Relaxed structures from a DFT study of the etch step (*N)2(*NH)SiF + HF(g) → (*N)(*NH)SiF2 + *NH (HF breaking the Si-N back bond (to *N)) on β-Si3N4(0001) with 6.0 NH2 and 6.0 NH per nm²

They can include metastable forms and reference structures, such as a clean host or a free molecule. Learned potentials proposed many of the starting structures, and made any amorphous part.

A slab (F2H44N68Si45), relaxed in r2SCAN+rVV10 with the first 60 atoms held:
159
Lattice="13.1581 0 0 -6.5791 11.3953 0 0 0 25" pbc="T T F"
H 10.907 0.976 6
H 6.859 1.361 6
H 1.971 1.461 6
H 4.328 4.775 6
H 0.28 5.159 6
H 8.55 5.26 6
H -2.251 8.573 6
H 6.859 8.958 6
H 1.971 9.058 6
H 4.546 1.866 6.36
H -0.657 2.727 6.36
H 9.269 3.005 6.359
H -2.033 5.664 6.36
H 5.922 6.525 6.36
H 2.689 6.803 6.359
H 4.546 9.463 6.36
H -0.657 10.323 6.36
H -3.89 10.602 6.359
N 8.772 0 7.197
Si 10.487 0.212 7.197
Si 7.731 1.379 7.197
Si 1.52 2.207 7.197
N -0.203 2.392 7.197
N 4.609 2.426 7.197
N 8.752 2.779 7.197
N 2.193 3.798 7.197
Si 3.908 4.011 7.197
Si 1.152 5.177 7.197
Si 8.099 6.006 7.197
N -1.97 6.225 7.197
N 6.376 6.191 7.197
N 2.173 6.577 7.197
N -4.386 7.597 7.197
Si -2.672 7.809 7.197
Si 7.731 8.975 7.197
Si 1.52 9.804 7.197
N -0.203 9.989 7.197
N 4.609 10.023 7.197
N -4.406 10.375 7.197
N 4.386 0 8.649
N 10.985 1.02 8.649
N 1.97 1.372 8.649
N 6.783 1.406 8.649
Si 5.059 1.591 8.649
Si -1.152 2.42 8.649
Si 9.251 3.586 8.649
N -2.193 3.799 8.649
N 4.406 4.818 8.649
N 0.203 5.205 8.649
N 8.549 5.171 8.649
Si -1.52 5.389 8.649
Si 5.427 6.218 8.649
Si 2.672 7.384 8.649
N 4.386 7.597 8.649
N -2.173 8.617 8.649
N 1.97 8.969 8.649
N 6.782 9.003 8.649
Si 5.059 9.188 8.649
Si -1.152 10.017 8.649
Si -3.908 11.183 8.649
N 8.773 0.002 10.129
Si 10.494 0.2 10.103
Si 7.74 1.393 10.103
Si 1.508 2.217 10.087
N -0.218 2.39 10.097
N 4.619 2.416 10.096
N 8.763 2.794 10.097
N 2.192 3.804 10.119
Si 3.912 3.999 10.099
Si 1.158 5.192 10.1
Si 8.09 6.007 10.102
N -1.961 6.211 10.093
N 6.362 6.187 10.096
N 2.18 6.594 10.096
N -4.385 7.597 10.12
Si -2.664 7.799 10.108
Si 7.738 8.981 10.098
Si 1.503 9.807 10.101
N -0.222 9.989 10.097
N 4.617 10.008 10.096
N -4.403 10.39 10.1
N 1.978 1.399 11.534
Si 5.413 6.203 11.55
N 6.791 8.992 11.549
N 10.996 0.997 11.56
N 6.798 1.421 11.558
Si 5.079 1.584 11.553
Si -1.16 2.403 11.562
Si 9.249 3.607 11.56
N 4.398 4.803 11.555
N 0.217 5.214 11.553
N 8.542 5.182 11.555
Si -1.505 5.388 11.555
Si 2.663 7.404 11.555
N -2.18 8.602 11.562
N 1.955 8.979 11.555
Si 5.075 9.179 11.556
Si -1.171 9.998 11.562
Si -3.912 11.205 11.555
N 4.386 0.003 11.65
N -2.186 3.795 11.656
N 4.383 7.593 11.655
N 4.562 2.458 12.935
N 8.748 2.734 12.942
N 6.428 6.18 12.926
N -2.005 6.265 12.924
N 2.164 6.534 12.939
N -0.157 10.016 12.937
N 4.563 10.04 12.946
N -4.463 10.364 12.927
Si 10.48 0.225 13.025
Si 7.727 1.366 13.021
Si 1.543 2.24 12.964
N -0.146 2.401 12.951
Si 3.894 4.028 13.019
Si 1.132 5.175 13.023
Si 8.13 6.01 13.026
Si 7.74 8.965 13.001
Si 1.534 9.809 13.018
Si -2.676 7.833 13.056
N 8.775 0.001 13.18
N 2.189 3.812 13.17
N 8.766 7.604 13.158
H 9.496 2.702 13.633
H -0.484 3.084 13.63
H 2.898 6.528 13.643
H 4.101 9.412 13.605
H -0.514 10.663 13.637
H 4.294 1.831 13.685
H -2.343 5.639 13.651
H 5.945 6.559 13.728
H -4.026 10.644 13.797
F 2.037 1.411 14.246
N 10.92 1.122 14.432
N 6.734 1.298 14.436
N 0.145 5.091 14.432
N 2.103 8.98 14.428
N 4.349 4.891 14.454
N 8.66 5.216 14.45
N -2.204 8.542 14.525
N 6.869 9.105 14.52
H 6.088 9.754 14.45
H 11.901 1.302 14.593
H 6.136 2.087 14.631
H -0.49 5.851 14.629
H 1.742 8.05 14.588
H -1.27 8.902 14.633
H 8.396 4.269 14.661
H 5.332 4.882 14.69
H 6.531 8.243 14.929
H -2.875 9.004 15.126
H 10.464 0.82 15.282
H 7.222 1.006 15.271
H 3.802 4.616 15.26
H 0.614 4.772 15.268
H 8.846 5.78 15.266
H 2.052 9.533 15.273
H -5.208 9.625 15.478
F -4.423 9.928 16.019

A slab (F2H44N68Si45), relaxed in r2SCAN+rVV10 with the first 60 atoms held:
159
Lattice="13.1581 0 0 -6.5791 11.3953 0 0 0 25" pbc="T T F"
H 10.907 0.976 6
H 6.859 1.361 6
H 1.971 1.461 6
H 4.328 4.775 6
H 0.28 5.159 6
H 8.55 5.26 6
H -2.251 8.573 6
H 6.859 8.958 6
H 1.971 9.058 6
H 4.546 1.866 6.36
H -0.657 2.727 6.36
H 9.269 3.005 6.359
H -2.033 5.664 6.36
H 5.922 6.525 6.36
H 2.689 6.803 6.359
H 4.546 9.463 6.36
H -0.657 10.323 6.36
H -3.89 10.602 6.359
N 8.772 0 7.197
Si 10.487 0.212 7.197
Si 7.731 1.379 7.197
Si 1.52 2.207 7.197
N -0.203 2.392 7.197
N 4.609 2.426 7.197
N 8.752 2.779 7.197
N 2.193 3.798 7.197
Si 3.908 4.011 7.197
Si 1.152 5.177 7.197
Si 8.099 6.006 7.197
N -1.97 6.225 7.197
N 6.376 6.191 7.197
N 2.173 6.577 7.197
N -4.386 7.597 7.197
Si -2.672 7.809 7.197
Si 7.731 8.975 7.197
Si 1.52 9.804 7.197
N -0.203 9.989 7.197
N 4.609 10.023 7.197
N -4.406 10.375 7.197
N 4.386 0 8.649
N 10.985 1.02 8.649
N 1.97 1.372 8.649
N 6.783 1.406 8.649
Si 5.059 1.591 8.649
Si -1.152 2.42 8.649
Si 9.251 3.586 8.649
N -2.193 3.799 8.649
N 4.406 4.818 8.649
N 0.203 5.205 8.649
N 8.549 5.171 8.649
Si -1.52 5.389 8.649
Si 5.427 6.218 8.649
Si 2.672 7.384 8.649
N 4.386 7.597 8.649
N -2.173 8.617 8.649
N 1.97 8.969 8.649
N 6.782 9.003 8.649
Si 5.059 9.188 8.649
Si -1.152 10.017 8.649
Si -3.908 11.183 8.649
N 8.772 0.001 10.131
Si 10.493 0.2 10.103
Si 7.739 1.391 10.103
Si 1.507 2.216 10.087
N -0.218 2.392 10.097
N 4.617 2.415 10.096
N 8.762 2.792 10.096
N 2.193 3.805 10.143
Si 3.916 4.001 10.104
Si 1.157 5.195 10.104
Si 8.085 6.005 10.102
N -1.957 6.211 10.094
N 6.359 6.184 10.094
N 2.18 6.593 10.095
N -4.386 7.595 10.126
Si -2.665 7.797 10.103
Si 7.737 8.983 10.102
Si 1.505 9.805 10.103
N -0.219 9.99 10.095
N 4.616 10.01 10.093
N -4.402 10.39 10.094
N 1.976 1.392 11.531
N 4.385 0 11.649
N 10.992 1 11.559
N 6.794 1.421 11.557
Si 5.075 1.583 11.553
Si -1.163 2.403 11.561
Si 9.248 3.602 11.558
N 4.405 4.8 11.562
N 0.218 5.213 11.562
N 8.535 5.175 11.555
Si -1.507 5.387 11.559
Si 5.417 6.209 11.557
Si 2.668 7.403 11.557
N 4.385 7.597 11.646
N -2.173 8.604 11.553
N 1.95 8.973 11.557
N 6.793 9.006 11.551
Si 5.077 9.184 11.555
Si -1.165 10.004 11.557
Si -3.912 11.195 11.554
N -2.187 3.796 11.656
N -0.143 2.407 12.946
N 4.547 2.453 12.93
N 8.752 2.726 12.938
N 6.427 6.226 12.932
N -2.032 6.261 12.926
N 2.182 6.517 12.935
N -0.157 10.013 12.935
N 4.563 10.05 12.934
N -4.443 10.345 12.926
Si 10.477 0.224 13.025
Si 7.724 1.363 13.021
Si 1.538 2.214 12.964
Si 3.92 4.037 13.038
Si 1.126 5.183 13.037
Si 8.122 6.016 13.017
Si -2.688 7.84 13.024
Si 7.715 8.971 13.023
Si 1.537 9.804 13.024
N 8.77 0 13.184
N -4.391 7.608 13.178
N 2.192 3.797 13.267
H 9.506 2.685 13.624
H -0.476 3.09 13.629
H -2.445 5.631 13.614
H 2.929 6.489 13.629
H 6.092 6.912 13.61
H 4.173 9.416 13.63
H -0.52 10.653 13.638
H 4.307 1.829 13.692
H -3.826 10.471 13.72
F 2.024 1.374 14.239
N 10.914 1.128 14.429
N 6.727 1.311 14.435
N 4.381 4.929 14.426
N 0.109 5.12 14.418
N 8.683 5.184 14.422
N -2.234 8.717 14.436
N 6.717 8.886 14.43
N 2.095 8.973 14.429
H 5.354 5.182 14.516
H -0.586 5.846 14.51
H 11.893 1.305 14.598
H 6.152 2.117 14.635
H 8.373 4.234 14.564
H 1.776 8.029 14.588
H -1.252 8.878 14.603
H 6.091 9.661 14.591
H 2.181 3.671 14.974
H 10.445 0.843 15.277
H 7.215 1.012 15.268
H 3.961 4.669 15.308
H 0.546 4.891 15.3
H 8.639 5.719 15.278
H -2.711 8.438 15.282
H 7.225 8.658 15.274
H 2.081 9.516 15.281
F 2.187 3.723 15.943

A slab (F2H44N68Si45), relaxed in r2SCAN+rVV10 with the first 60 atoms held:
159
Lattice="13.1581 0 0 -6.5791 11.3953 0 0 0 25" pbc="T T F"
H 10.907 0.976 6
H 6.859 1.361 6
H 1.971 1.461 6
H 4.328 4.775 6
H 0.28 5.159 6
H 8.55 5.26 6
H -2.251 8.573 6
H 6.859 8.958 6
H 1.971 9.058 6
H 4.546 1.866 6.36
H -0.657 2.727 6.36
H 9.269 3.005 6.359
H -2.033 5.664 6.36
H 5.922 6.525 6.36
H 2.689 6.803 6.359
H 4.546 9.463 6.36
H -0.657 10.323 6.36
H -3.89 10.602 6.359
N 8.772 0 7.197
Si 10.487 0.212 7.197
Si 7.731 1.379 7.197
Si 1.52 2.207 7.197
N -0.203 2.392 7.197
N 4.609 2.426 7.197
N 8.752 2.779 7.197
N 2.193 3.798 7.197
Si 3.908 4.011 7.197
Si 1.152 5.177 7.197
Si 8.099 6.006 7.197
N -1.97 6.225 7.197
N 6.376 6.191 7.197
N 2.173 6.577 7.197
N -4.386 7.597 7.197
Si -2.672 7.809 7.197
Si 7.731 8.975 7.197
Si 1.52 9.804 7.197
N -0.203 9.989 7.197
N 4.609 10.023 7.197
N -4.406 10.375 7.197
N 4.386 0 8.649
N 10.985 1.02 8.649
N 1.97 1.372 8.649
N 6.783 1.406 8.649
Si 5.059 1.591 8.649
Si -1.152 2.42 8.649
Si 9.251 3.586 8.649
N -2.193 3.799 8.649
N 4.406 4.818 8.649
N 0.203 5.205 8.649
N 8.549 5.171 8.649
Si -1.52 5.389 8.649
Si 5.427 6.218 8.649
Si 2.672 7.384 8.649
N 4.386 7.597 8.649
N -2.173 8.617 8.649
N 1.97 8.969 8.649
N 6.782 9.003 8.649
Si 5.059 9.188 8.649
Si -1.152 10.017 8.649
Si -3.908 11.183 8.649
N 8.773 0.001 10.129
Si 10.494 0.2 10.105
Si 7.74 1.393 10.103
Si 1.508 2.217 10.087
N -0.218 2.39 10.098
N 4.62 2.416 10.095
N 8.763 2.795 10.098
N 2.192 3.805 10.119
Si 3.912 3.999 10.099
Si 1.157 5.192 10.101
Si 8.089 6.006 10.103
N -1.963 6.21 10.095
N 6.362 6.187 10.095
N 2.178 6.593 10.094
N -4.387 7.597 10.129
Si -2.665 7.798 10.104
Si 7.736 8.985 10.103
Si 1.504 9.807 10.101
N -0.221 9.99 10.096
N 4.615 10.007 10.094
N -4.402 10.389 10.096
N 1.982 1.397 11.529
Si 5.413 6.201 11.55
N 4.387 0.004 11.649
N 10.996 0.994 11.563
N 6.799 1.422 11.558
Si 5.079 1.587 11.554
Si -1.156 2.398 11.568
Si 9.253 3.604 11.562
N 4.403 4.8 11.554
N 0.215 5.217 11.555
N 8.54 5.181 11.559
Si -1.504 5.387 11.56
Si 2.66 7.401 11.556
N -2.178 8.605 11.556
N 1.952 8.976 11.554
N 6.79 9.006 11.558
Si 5.07 9.176 11.551
Si -1.168 10.004 11.558
Si -3.912 11.205 11.551
N -2.184 3.794 11.662
N 4.382 7.589 11.65
N 4.567 2.459 12.937
N 8.756 2.728 12.944
N 6.426 6.195 12.928
N -2.014 6.267 12.932
N 2.163 6.528 12.939
N -0.16 10.01 12.938
N 4.538 10.022 12.942
N -4.449 10.358 12.923
Si 10.484 0.222 13.032
Si 7.728 1.364 13.021
Si 1.55 2.229 12.968
N -0.138 2.377 12.95
Si 3.894 4.028 13.019
Si 1.133 5.166 13.024
Si 8.126 6.014 13.025
Si -2.682 7.841 13.033
Si 7.731 8.978 13.019
Si 1.531 9.81 13.016
N 8.774 0 13.178
N 2.191 3.806 13.164
N -4.392 7.61 13.188
H 9.511 2.689 13.629
H -2.386 5.635 13.639
H 2.907 6.504 13.633
H 4.009 9.4 13.559
H -0.522 10.65 13.641
H 4.282 1.83 13.679
H -0.507 2.991 13.673
H 5.989 6.71 13.683
H -3.888 10.543 13.747
F 2.084 1.41 14.235
H 5.825 9.359 14.328
N 10.934 1.098 14.448
N 6.735 1.299 14.436
N 4.338 4.907 14.444
N 0.148 5.083 14.431
N 8.669 5.195 14.438
N -2.239 8.713 14.445
N 2.107 8.978 14.419
N 6.787 9.07 14.487
H 6.131 2.087 14.623
H 8.387 4.243 14.607
H 5.325 4.976 14.647
H -0.498 5.832 14.627
H 1.775 8.038 14.578
H -1.267 8.883 14.646
H 11.919 1.116 14.684
H 6.827 8.267 15.1
H 10.419 0.791 15.264
H 7.229 1.022 15.273
H 3.829 4.607 15.266
H 0.597 4.738 15.267
H 8.746 5.737 15.285
H -2.78 8.538 15.278
H 2.094 9.524 15.27
H 6.98 10.398 15.436
F -6.261 11.164 16.029

A slab (F2H44N68Si45), relaxed in r2SCAN+rVV10 with the first 60 atoms held:
159
Lattice="13.1581 0 0 -6.5791 11.3953 0 0 0 25" pbc="T T F"
H 10.907 0.976 6
H 6.859 1.361 6
H 1.971 1.461 6
H 4.328 4.775 6
H 0.28 5.159 6
H 8.55 5.26 6
H -2.251 8.573 6
H 6.859 8.958 6
H 1.971 9.058 6
H 4.546 1.866 6.36
H -0.657 2.727 6.36
H 9.269 3.005 6.359
H -2.033 5.664 6.36
H 5.922 6.525 6.36
H 2.689 6.803 6.359
H 4.546 9.463 6.36
H -0.657 10.323 6.36
H -3.89 10.602 6.359
N 8.772 0 7.197
Si 10.487 0.212 7.197
Si 7.731 1.379 7.197
Si 1.52 2.207 7.197
N -0.203 2.392 7.197
N 4.609 2.426 7.197
N 8.752 2.779 7.197
N 2.193 3.798 7.197
Si 3.908 4.011 7.197
Si 1.152 5.177 7.197
Si 8.099 6.006 7.197
N -1.97 6.225 7.197
N 6.376 6.191 7.197
N 2.173 6.577 7.197
N -4.386 7.597 7.197
Si -2.672 7.809 7.197
Si 7.731 8.975 7.197
Si 1.52 9.804 7.197
N -0.203 9.989 7.197
N 4.609 10.023 7.197
N -4.406 10.375 7.197
N 4.386 0 8.649
N 10.985 1.02 8.649
N 1.97 1.372 8.649
N 6.783 1.406 8.649
Si 5.059 1.591 8.649
Si -1.152 2.42 8.649
Si 9.251 3.586 8.649
N -2.193 3.799 8.649
N 4.406 4.818 8.649
N 0.203 5.205 8.649
N 8.549 5.171 8.649
Si -1.52 5.389 8.649
Si 5.427 6.218 8.649
Si 2.672 7.384 8.649
N 4.386 7.597 8.649
N -2.173 8.617 8.649
N 1.97 8.969 8.649
N 6.782 9.003 8.649
Si 5.059 9.188 8.649
Si -1.152 10.017 8.649
Si -3.908 11.183 8.649
N 8.773 0.001 10.129
Si 10.493 0.199 10.102
Si 7.739 1.391 10.102
Si 1.507 2.216 10.085
N -0.219 2.39 10.098
N 4.615 2.414 10.096
N 8.761 2.794 10.096
N 2.192 3.803 10.122
Si 3.914 4.002 10.102
Si 1.158 5.194 10.102
Si 8.085 6.006 10.102
N -1.961 6.211 10.095
N 6.36 6.188 10.095
N 2.18 6.594 10.096
N -4.386 7.596 10.126
Si -2.666 7.797 10.103
Si 7.736 8.984 10.103
Si 1.506 9.805 10.103
N -0.219 9.99 10.095
N 4.618 10.01 10.095
N -4.401 10.388 10.095
N 1.971 1.384 11.533
N 10.989 1.001 11.558
N 6.795 1.417 11.556
Si 5.076 1.584 11.553
Si -1.166 2.403 11.56
Si 9.247 3.605 11.559
N 4.409 4.802 11.557
N 0.215 5.218 11.557
N 8.535 5.178 11.557
Si -1.505 5.39 11.561
Si 5.418 6.207 11.559
Si 2.667 7.404 11.559
N 4.386 7.596 11.65
N -2.174 8.603 11.555
N 1.952 8.976 11.557
N 6.794 9.01 11.554
Si 5.077 9.183 11.557
Si -1.164 10.003 11.557
Si -3.912 11.191 11.556
N 4.385 0 11.652
N -2.188 3.798 11.658
Si 1.535 2.249 12.937
N -0.151 2.398 12.95
N 4.559 2.458 12.931
N 8.75 2.728 12.938
N 6.42 6.21 12.942
N -2.012 6.262 12.939
N 2.168 6.532 12.942
N -0.157 10.012 12.937
N 4.563 10.051 12.936
N -4.441 10.352 12.939
Si 10.474 0.225 13.024
Si 7.724 1.364 13.019
Si 3.902 4.035 13.025
Si 1.138 5.174 13.024
Si 8.118 6.014 13.021
Si -2.685 7.835 13.025
Si 7.717 8.971 13.026
Si 1.537 9.804 13.023
N 2.192 3.805 13.149
N 8.768 0 13.183
N -4.39 7.607 13.177
H 9.503 2.686 13.624
H -0.474 3.096 13.623
H -2.418 5.631 13.63
H 2.916 6.493 13.633
H 6.08 6.887 13.626
H 4.168 9.417 13.63
H -0.519 10.655 13.637
H 4.355 1.836 13.704
H -3.778 10.421 13.705
F 2.01 1.45 14.284
N 10.908 1.13 14.429
N 6.729 1.314 14.438
N 4.309 4.909 14.447
N 0.16 5.055 14.436
N 8.688 5.186 14.426
N -2.242 8.725 14.436
N 6.717 8.882 14.432
N 2.096 8.98 14.432
H 11.887 1.315 14.59
H 6.177 2.135 14.643
H 8.377 4.236 14.568
H 5.277 5.136 14.615
H -0.508 5.786 14.627
H 1.784 8.032 14.586
H -1.259 8.886 14.599
H 6.084 9.653 14.589
H 10.448 0.834 15.278
H 7.226 1.013 15.265
H 3.833 4.597 15.284
H 0.652 4.758 15.269
H 8.637 5.723 15.281
H -2.709 8.427 15.281
H 7.224 8.658 15.277
H 2.07 9.522 15.284
H 2.188 2.529 15.576
F 2.274 3.15 16.276

A slab (F2H44N68Si45), relaxed in r2SCAN+rVV10 with the first 60 atoms held:
159
Lattice="13.1581 0 0 -6.5791 11.3953 0 0 0 25" pbc="T T F"
H 10.907 0.976 6
H 6.859 1.361 6
H 1.971 1.461 6
H 4.328 4.775 6
H 0.28 5.159 6
H 8.55 5.26 6
H -2.251 8.573 6
H 6.859 8.958 6
H 1.971 9.058 6
H 4.546 1.866 6.36
H -0.657 2.727 6.36
H 9.269 3.005 6.359
H -2.033 5.664 6.36
H 5.922 6.525 6.36
H 2.689 6.803 6.359
H 4.546 9.463 6.36
H -0.657 10.323 6.36
H -3.89 10.602 6.359
N 8.772 0 7.197
Si 10.487 0.212 7.197
Si 7.731 1.379 7.197
Si 1.52 2.207 7.197
N -0.203 2.392 7.197
N 4.609 2.426 7.197
N 8.752 2.779 7.197
N 2.193 3.798 7.197
Si 3.908 4.011 7.197
Si 1.152 5.177 7.197
Si 8.099 6.006 7.197
N -1.97 6.225 7.197
N 6.376 6.191 7.197
N 2.173 6.577 7.197
N -4.386 7.597 7.197
Si -2.672 7.809 7.197
Si 7.731 8.975 7.197
Si 1.52 9.804 7.197
N -0.203 9.989 7.197
N 4.609 10.023 7.197
N -4.406 10.375 7.197
N 4.386 0 8.649
N 10.985 1.02 8.649
N 1.97 1.372 8.649
N 6.783 1.406 8.649
Si 5.059 1.591 8.649
Si -1.152 2.42 8.649
Si 9.251 3.586 8.649
N -2.193 3.799 8.649
N 4.406 4.818 8.649
N 0.203 5.205 8.649
N 8.549 5.171 8.649
Si -1.52 5.389 8.649
Si 5.427 6.218 8.649
Si 2.672 7.384 8.649
N 4.386 7.597 8.649
N -2.173 8.617 8.649
N 1.97 8.969 8.649
N 6.782 9.003 8.649
Si 5.059 9.188 8.649
Si -1.152 10.017 8.649
Si -3.908 11.183 8.649
N 8.777 0.014 10.13
Si 10.5 0.206 10.108
Si 7.737 1.399 10.102
Si 1.486 2.19 10.132
N -0.233 2.409 10.099
N 4.603 2.411 10.092
N 8.757 2.8 10.095
Si 3.91 4 10.115
Si 1.158 5.184 10.117
Si 8.083 6.004 10.099
N -1.955 6.218 10.091
N 6.362 6.196 10.087
N 2.186 6.585 10.095
N 8.773 7.587 10.135
Si -2.665 7.799 10.099
Si 7.736 8.969 10.1
Si 1.514 9.819 10.093
N -0.208 9.993 10.084
N 4.626 10.018 10.094
N -4.349 10.325 10.061
N 2.189 3.778 10.182
N 1.845 1.205 11.541
Si 5.07 1.594 11.55
Si -1.204 2.458 11.547
Si 5.421 6.223 11.548
Si 2.673 7.431 11.539
N 1.951 8.994 11.543
Si -1.138 9.997 11.544
Si -3.847 11.108 11.51
N 10.997 1.015 11.566
N 6.789 1.445 11.554
Si 9.228 3.617 11.556
N 10.943 3.834 11.637
N 4.425 4.807 11.566
N 0.225 5.245 11.579
N 8.521 5.183 11.555
Si -1.498 5.407 11.555
N 4.393 7.608 11.628
N -2.15 8.597 11.551
N 6.81 9.051 11.567
Si 5.081 9.197 11.565
N -2.162 11.392 11.617
N 4.497 2.44 12.917
N -0.16 2.514 12.895
N 8.745 2.741 12.939
N -2.028 6.252 12.938
N 6.44 6.26 12.909
N 2.166 6.613 12.941
N -0.154 10.017 12.933
N 4.486 10.03 12.926
N -4.296 10.284 12.928
Si 10.462 0.23 13.028
Si 0.997 1.307 13.005
Si 7.712 1.381 13.018
Si 8.12 6.027 13.013
Si -2.668 7.832 13.02
Si 7.747 8.973 13.034
Si 1.54 9.819 13.013
Si 3.976 4.066 13.066
Si 1.149 5.248 13.059
N 8.753 0.019 13.174
N -4.367 7.606 13.185
F 0.083 0.062 13.407
N 2.296 4.034 13.392
H 4.088 1.806 13.593
H 9.511 2.676 13.61
H -0.324 3.237 13.591
H -2.489 5.618 13.591
H 2.93 6.566 13.612
H 6.075 6.893 13.618
H 4.066 9.394 13.601
H -3.54 10.226 13.608
H -0.503 10.688 13.616
H 2.025 3.288 14.01
F 1.902 1.45 14.326
N 10.827 1.154 14.444
N 6.696 1.317 14.416
N 0.102 5.135 14.431
N 8.667 5.186 14.421
N -2.206 8.719 14.431
N 6.743 8.872 14.431
N 2.083 9.01 14.443
H 6.032 2.069 14.545
H 8.376 4.228 14.546
N 4.592 4.885 14.454
H -0.655 5.8 14.497
H 5.582 5.012 14.595
H 1.75 8.071 14.605
H -1.222 8.898 14.568
H 6.098 9.632 14.594
H 11.782 1.368 14.677
H 10.309 0.87 15.263
H 7.18 1.105 15.277
H 4.098 4.699 15.314
H 0.581 5.024 15.313
H 8.618 5.713 15.281
H -2.649 8.407 15.284
H 7.235 8.625 15.278
H 2.03 9.574 15.28

A slab (F2H44N68Si45), relaxed in r2SCAN+rVV10 with the first 60 atoms held:
159
Lattice="13.1581 0 0 -6.5791 11.3953 0 0 0 25" pbc="T T F"
H 10.907 0.976 6
H 6.859 1.361 6
H 1.971 1.461 6
H 4.328 4.775 6
H 0.28 5.159 6
H 8.55 5.26 6
H -2.251 8.573 6
H 6.859 8.958 6
H 1.971 9.058 6
H 4.546 1.866 6.36
H -0.657 2.727 6.36
H 9.269 3.005 6.359
H -2.033 5.664 6.36
H 5.922 6.525 6.36
H 2.689 6.803 6.359
H 4.546 9.463 6.36
H -0.657 10.323 6.36
H -3.89 10.602 6.359
N 8.772 0 7.197
Si 10.487 0.212 7.197
Si 7.731 1.379 7.197
Si 1.52 2.207 7.197
N -0.203 2.392 7.197
N 4.609 2.426 7.197
N 8.752 2.779 7.197
N 2.193 3.798 7.197
Si 3.908 4.011 7.197
Si 1.152 5.177 7.197
Si 8.099 6.006 7.197
N -1.97 6.225 7.197
N 6.376 6.191 7.197
N 2.173 6.577 7.197
N -4.386 7.597 7.197
Si -2.672 7.809 7.197
Si 7.731 8.975 7.197
Si 1.52 9.804 7.197
N -0.203 9.989 7.197
N 4.609 10.023 7.197
N -4.406 10.375 7.197
N 4.386 0 8.649
N 10.985 1.02 8.649
N 1.97 1.372 8.649
N 6.783 1.406 8.649
Si 5.059 1.591 8.649
Si -1.152 2.42 8.649
Si 9.251 3.586 8.649
N -2.193 3.799 8.649
N 4.406 4.818 8.649
N 0.203 5.205 8.649
N 8.549 5.171 8.649
Si -1.52 5.389 8.649
Si 5.427 6.218 8.649
Si 2.672 7.384 8.649
N 4.386 7.597 8.649
N -2.173 8.617 8.649
N 1.97 8.969 8.649
N 6.782 9.003 8.649
Si 5.059 9.188 8.649
Si -1.152 10.017 8.649
Si -3.908 11.183 8.649
N 8.779 0.016 10.126
Si 10.502 0.207 10.108
Si 7.739 1.4 10.101
Si 1.487 2.19 10.132
N -0.232 2.41 10.098
N 4.604 2.411 10.09
N 8.756 2.801 10.095
Si 3.911 4.001 10.12
Si 1.158 5.182 10.118
Si 8.08 6.003 10.1
N -1.955 6.217 10.091
N 6.358 6.195 10.09
N 2.185 6.586 10.095
N 8.772 7.586 10.135
Si -2.665 7.798 10.099
Si 7.736 8.97 10.099
Si 1.516 9.823 10.09
N -0.206 9.99 10.082
N 4.626 10.018 10.095
N -4.351 10.326 10.061
N 2.189 3.779 10.185
N 1.845 1.205 11.541
Si 5.071 1.585 11.541
Si -1.201 2.46 11.547
Si 2.669 7.437 11.533
N 1.956 9.003 11.54
Si -1.137 9.992 11.542
Si -3.847 11.109 11.51
N 10.999 1.017 11.567
N 6.791 1.439 11.551
Si 9.228 3.618 11.555
N 10.943 3.834 11.637
N 4.423 4.802 11.579
N 0.226 5.244 11.581
N 8.516 5.183 11.557
Si -1.496 5.406 11.556
Si 5.417 6.218 11.553
N 4.39 7.609 11.635
N -2.149 8.593 11.551
N 6.81 9.052 11.568
Si 5.081 9.198 11.565
N -2.161 11.385 11.608
N 4.496 2.424 12.9
N -0.151 2.526 12.89
N 8.743 2.743 12.937
N -2.029 6.25 12.939
N 6.436 6.272 12.917
N 2.141 6.633 12.935
N -0.154 10.015 12.932
N 4.488 10.034 12.927
N -4.293 10.284 12.929
Si 10.462 0.235 13.029
Si 1.008 1.322 13.011
Si 7.708 1.385 13.019
Si 8.119 6.029 13.014
Si -2.668 7.83 13.021
Si 7.749 8.976 13.032
Si 1.54 9.824 13.01
Si 3.989 4.04 13.087
Si 1.148 5.251 13.063
N 8.753 0.022 13.175
N -4.368 7.606 13.185
F 0.093 0.077 13.421
N 2.309 4.058 13.421
H 4.175 1.798 13.629
H 9.505 2.684 13.613
H -0.332 3.236 13.595
H -2.489 5.615 13.592
H 2.875 6.651 13.634
H 6.099 6.946 13.604
H 4.073 9.399 13.605
H -3.537 10.227 13.608
H -0.506 10.685 13.614
H 2.048 3.342 14.078
F 1.914 1.466 14.328
N 10.83 1.157 14.444
N 6.696 1.329 14.42
N 0.103 5.142 14.436
N 8.665 5.186 14.421
N -2.206 8.717 14.431
N 6.74 8.874 14.429
N 2.077 9.014 14.448
H 8.363 4.231 14.549
N 4.694 4.644 14.535
H 5.645 4.983 14.515
H -0.659 5.801 14.503
H 6.069 2.104 14.586
H 1.677 8.106 14.634
H -1.223 8.901 14.569
H 6.104 9.642 14.586
H 11.786 1.355 14.686
H 4.123 5.206 15.147
H 10.297 0.893 15.259
H 7.182 1.077 15.269
H 0.574 5.016 15.32
H 8.608 5.714 15.281
H -2.65 8.409 15.285
H 7.241 8.645 15.276
H 2.038 9.601 15.27
